Relaxed structures: GaAs0.3125Sb0.6875/AlAs on Al0.75Ga0.25As0.8125Sb0.1875(001)

Each layer is strained to the substrate's lattice, and an alloy is one quasirandom cell.

Bulk GaAs0.3125Sb0.6875, strained in its (001) plane (5 As, 16 Ga and 11 Sb atoms), relaxed in r2SCAN+rVV10:
32
Lattice="8.1374 0 0 0 8.1374 0 0 0 12.3042" pbc="T T T"
Ga 4.071 4.066 0.81
Ga 8.135 4.082 0.785
Ga 3.954 0.001 0.886
Ga 0.109 8.121 0.864
Sb 2.019 4.08 2.373
Sb 6.119 4.088 2.383
As 2.015 8.113 2.396
Sb 6.115 8.121 2.386
Ga 1.953 1.945 3.842
Ga 2.029 6.177 3.925
Ga 6.208 2.049 3.952
Ga 6.103 6.092 4.03
As 0.046 2.04 5.38
Sb 4.045 2.037 5.382
As 0.031 6.103 5.383
As 4.034 6.095 5.385
Ga 0.01 0.002 6.755
Ga 0.09 4.075 6.824
Ga 4.069 8.041 6.836
Ga 3.967 4.158 6.902
As 2.012 4.089 8.37
Sb 6.113 4.086 8.398
Sb 2.02 8.127 8.383
Sb 6.126 8.123 8.379
Ga 2.033 2.136 9.859
Ga 2.018 6.01 9.881
Ga 6.099 2.017 9.978
Ga 6.115 6.124 10.003
Sb 0.036 2.025 11.532
Sb 4.027 2.027 11.534
Sb 0.039 6.112 11.534
Sb 4.028 6.111 11.537

Bulk AlAs, strained in its (001) plane (AlAs), relaxed in r2SCAN+rVV10:
{"group": "I-4m2", "cell": {"a": 4.069, "c": 5.578}, "sites": [["Al", "2a", 0, 0, 0], ["As", "2d", 0, 0.5, 0.75]]}

A superlattice of the two layers (24 Al, 33 As, 24 Ga and 15 Sb atoms), relaxed in r2SCAN:
96
Lattice="8.1374 0 0 0 8.1374 0 0 0 35.2103" pbc="T T T"
Ga 0.002 4.096 0.72
Ga 4.066 4.065 0.765
Ga 0.068 8.108 0.846
Ga 3.991 8.136 0.881
Sb 2.013 4.082 2.336
Sb 6.125 4.093 2.345
As 2.011 8.109 2.355
Sb 6.117 8.118 2.415
Ga 1.951 1.943 3.812
Ga 6.212 2.066 3.942
Ga 2.028 6.175 3.899
Ga 6.102 6.075 4.028
As 0.052 2.043 5.372
Sb 4.041 2.04 5.368
As 0.035 6.097 5.378
As 4.028 6.089 5.38
Ga 0.013 0.001 6.751
Ga 0.089 4.074 6.831
Ga 4.067 8.041 6.831
Ga 3.965 4.153 6.905
As 2.013 4.088 8.379
Sb 6.111 4.084 8.411
Sb 2.021 8.129 8.392
Sb 6.125 8.121 8.383
Ga 2.032 2.14 9.877
Ga 2.021 6.007 9.895
Ga 6.098 2.011 9.997
Ga 6.114 6.126 10.022
Sb 0.037 2.029 11.559
Sb 4.024 2.032 11.561
Sb 0.043 6.107 11.555
Sb 4.026 6.106 11.565
Ga 8.129 4.084 13.131
Ga 3.94 0.002 13.216
Ga 4.076 4.066 13.161
Ga 0.119 8.118 13.192
Sb 2.016 4.08 14.728
Sb 6.121 4.09 14.749
As 2.012 8.114 14.748
Sb 6.115 8.123 14.691
Ga 1.946 1.945 16.209
Ga 6.21 2.018 16.29
Ga 2.028 6.178 16.292
Ga 6.103 6.128 16.368
Sb 4.056 2.016 17.736
As 0.016 6.125 17.749
As 0.029 2.013 17.753
As 4.049 6.129 17.751
Al 0.021 4.076 19.139
Al 4.051 4.168 19.224
Al 0.004 8.131 19.179
Al 4.068 8.045 19.269
As 2.013 4.088 20.608
As 6.126 4.087 20.572
As 2.013 8.12 20.623
As 6.128 8.12 20.615
Al 2.033 2.038 21.996
Al 6.106 2.044 21.983
Al 2.012 6.101 22.032
Al 6.129 6.094 22.017
As 4.073 2.038 23.391
As 8.135 2.038 23.399
As 4.073 6.1 23.398
As 8.135 6.1 23.442
Al 4.072 0.001 24.799
Al 8.136 0.009 24.814
Al 0 4.06 24.818
Al 4.071 4.068 24.802
As 2.039 0.003 26.209
As 6.1 0.003 26.21
As 2.039 4.066 26.208
As 6.1 4.066 26.209
Al 2.037 2.037 27.613
Al 6.102 2.036 27.61
Al 2.036 6.1 27.609
Al 6.103 6.102 27.607
As 4.072 2.04 29.009
As 8.136 2.039 29.011
As 4.071 6.098 29.011
As 8.136 6.098 29.01
Al 0 0 30.403
Al 4.069 0.003 30.397
Al 4.076 4.066 30.42
Al 8.13 4.068 30.424
As 2.038 0.004 31.792
As 6.099 0.003 31.796
As 2.038 4.064 31.812
As 6.099 4.064 31.846
Al 2.033 2.026 33.207
Al 6.102 2.007 33.233
Al 2.047 6.111 33.189
Al 6.092 6.129 33.216
As 0.012 2.004 34.617
As 4.054 2.004 34.621
As 0.014 6.135 34.566
As 4.055 6.13 34.619
